Relaxed surfaces of CrSiV2Nb4O20 (P-4)

Miller indices refer to the conventional cell with roughly a = 9.4 Å, c = 4.1 Å. A slab's termination, or an adsorbate's site, needn't be the most stable one. Unless it was free, the lattice is the bulk crystal's, which may come from another functional.

A (001) slab (3 Cr, 12 Nb, 60 O, 3 Si and 6 V atoms), relaxed in r2SCAN:
84
Lattice="9.4344 0 0 0 9.4344 0 0 0 28.8423" pbc="T T F"
O 7.032 2.422 7.218
O 2.403 7.012 7.218
Nb 6.983 2.472 8.905
Nb 2.451 6.962 8.905
O 5.594 1.036 9.196
O 8.601 3.643 9.202
O 0.833 5.792 9.202
O 3.841 8.398 9.196
O 8.408 0.849 9.27
O 5.74 3.878 9.281
O 3.695 5.557 9.281
O 1.026 8.586 9.27
Cr 0 0 10.208
V 4.717 0 10.176
V 0 4.717 10.181
Si 4.717 4.717 10.204
O 3.585 0.919 11.106
O 0.889 1.068 11.115
O 3.841 3.665 11.111
O 1.111 3.782 11.116
O 8.323 5.653 11.116
O 5.594 5.769 11.111
O 8.545 8.366 11.115
O 5.85 8.516 11.106
O 7.059 2.394 11.404
O 2.376 7.041 11.404
Nb 2.459 2.445 11.596
Nb 6.975 6.989 11.596
Nb 6.986 2.469 13.15
Nb 2.448 6.965 13.15
O 2.41 2.401 13.342
O 7.025 7.034 13.342
O 5.59 1.079 13.433
O 8.585 3.617 13.447
O 0.849 5.818 13.447
O 3.845 8.356 13.433
O 8.378 0.847 13.491
O 5.754 3.883 13.484
O 3.681 5.551 13.484
O 1.056 8.588 13.491
Cr 0 0 14.421
V 4.717 0 14.415
V 0 4.717 14.428
Si 4.717 4.717 14.421
O 3.617 0.849 15.395
O 0.847 1.056 15.352
O 3.883 3.681 15.358
O 1.079 3.845 15.41
O 8.356 5.59 15.41
O 5.551 5.754 15.358
O 8.588 8.378 15.352
O 5.818 8.585 15.395
O 7.034 2.41 15.5
O 2.401 7.025 15.5
Nb 2.469 2.448 15.692
Nb 6.965 6.986 15.692
Nb 6.989 2.459 17.247
Nb 2.445 6.975 17.247
O 2.394 2.376 17.438
O 7.041 7.059 17.438
O 8.366 0.889 17.728
O 5.653 1.111 17.726
O 8.516 3.585 17.736
O 5.769 3.841 17.732
O 3.665 5.594 17.732
O 0.919 5.85 17.736
O 3.782 8.323 17.726
O 1.068 8.545 17.728
Cr 0 0 18.635
Si 4.717 4.717 18.638
V 4.717 0 18.661
V 0 4.717 18.666
O 3.643 0.833 19.641
O 0.849 1.026 19.572
O 3.878 3.695 19.561
O 1.036 3.841 19.646
O 8.398 5.594 19.646
O 5.557 5.74 19.561
O 8.586 8.408 19.572
O 5.792 8.601 19.641
Nb 2.472 2.451 19.937
Nb 6.962 6.983 19.937
O 2.422 2.403 21.624
O 7.012 7.032 21.624

A (001) slab (5 Cr, 20 Nb, 100 O, 5 Si and 10 V atoms), relaxed in r2SCAN with the first 52 atoms held:
140
Lattice="9.4344 0 0 0 9.4344 0 0 0 36.9595" pbc="T T F"
O 0.802 1.099 15.341
O 3.913 3.633 15.329
O 5.522 5.801 15.329
O 8.632 8.336 15.341
O 3.564 0.809 15.374
O 1.131 3.888 15.38
O 8.303 5.546 15.38
O 5.87 8.625 15.374
O 7.062 2.382 15.507
O 2.372 7.052 15.507
Nb 2.464 2.44 15.621
Nb 6.97 6.995 15.621
Nb 6.995 2.464 17.28
Nb 2.44 6.97 17.28
O 2.382 2.372 17.394
O 7.052 7.062 17.394
O 5.546 1.131 17.521
O 8.625 3.564 17.527
O 0.809 5.87 17.527
O 3.888 8.303 17.521
O 8.336 0.802 17.56
O 5.801 3.913 17.572
O 3.633 5.522 17.572
O 1.099 8.632 17.56
Cr 0 0 18.48
V 4.717 0 18.479
V 0 4.717 18.481
Si 4.717 4.717 18.48
O 3.564 0.809 19.433
O 0.802 1.099 19.399
O 3.913 3.633 19.387
O 1.131 3.888 19.439
O 8.303 5.546 19.439
O 5.522 5.801 19.387
O 8.632 8.336 19.399
O 5.87 8.625 19.433
O 7.062 2.382 19.566
O 2.372 7.052 19.566
Nb 2.464 2.44 19.679
Nb 6.97 6.995 19.679
Nb 6.995 2.464 21.339
Nb 2.44 6.97 21.339
O 2.382 2.372 21.452
O 7.052 7.062 21.452
O 8.336 0.802 21.619
O 5.546 1.131 21.579
O 8.625 3.564 21.585
O 5.801 3.913 21.631
O 3.633 5.522 21.631
O 0.809 5.87 21.585
O 3.888 8.303 21.579
O 1.099 8.632 21.619
O 7.034 2.429 7.249
O 2.4 7.005 7.249
Nb 6.986 2.473 8.936
Nb 2.449 6.961 8.936
O 5.579 1.049 9.207
O 8.616 3.631 9.221
O 0.818 5.803 9.221
O 3.856 8.386 9.207
O 8.397 0.835 9.277
O 5.752 3.889 9.311
O 3.682 5.545 9.311
O 1.038 8.599 9.277
Cr 0 0 10.214
V 4.717 0 10.185
V 0 4.717 10.199
Si 4.717 4.717 10.229
O 3.567 0.908 11.107
O 0.877 1.083 11.117
O 3.852 3.651 11.131
O 1.129 3.793 11.125
O 8.305 5.641 11.125
O 5.582 5.784 11.131
O 8.558 8.352 11.117
O 5.867 8.527 11.107
O 7.065 2.381 11.437
O 2.369 7.054 11.437
Nb 2.458 2.441 11.597
Nb 6.976 6.994 11.597
Nb 6.993 2.466 13.188
Nb 2.442 6.968 13.188
O 2.4 2.386 13.347
O 7.035 7.048 13.347
O 5.543 1.113 13.433
O 8.628 3.581 13.441
O 0.806 5.853 13.441
O 3.891 8.321 13.433
O 8.347 0.8 13.484
O 5.788 3.914 13.492
O 3.646 5.52 13.492
O 1.088 8.634 13.484
Cr 0 0 14.417
V 4.717 0 14.413
V 0 4.717 14.416
Si 4.717 4.717 14.416
Cr 0 0 22.543
V 4.717 0 22.543
V 0 4.717 22.546
Si 4.717 4.717 22.544
O 3.581 0.806 23.518
O 0.8 1.088 23.475
O 3.914 3.646 23.467
O 1.113 3.891 23.526
O 8.321 5.543 23.526
O 5.52 5.788 23.467
O 8.634 8.347 23.475
O 5.853 8.628 23.518
O 7.048 2.4 23.612
O 2.386 7.035 23.612
Nb 2.466 2.442 23.771
Nb 6.968 6.993 23.771
Nb 6.994 2.458 25.362
Nb 2.441 6.976 25.362
O 2.381 2.369 25.523
O 7.054 7.065 25.523
O 8.352 0.877 25.843
O 5.641 1.129 25.834
O 5.784 3.852 25.829
O 3.651 5.582 25.829
O 3.793 8.305 25.834
O 1.083 8.558 25.843
O 8.527 3.567 25.853
O 0.908 5.867 25.853
Cr 0 0 26.746
Si 4.717 4.717 26.73
V 4.717 0 26.761
V 0 4.717 26.774
O 3.889 3.682 27.649
O 5.545 5.752 27.649
O 3.631 0.818 27.738
O 0.835 1.038 27.683
O 8.599 8.397 27.683
O 5.803 8.616 27.738
O 1.049 3.856 27.753
O 8.386 5.579 27.753
Nb 2.473 2.449 28.024
Nb 6.961 6.986 28.024
O 2.429 2.4 29.711
O 7.005 7.034 29.711
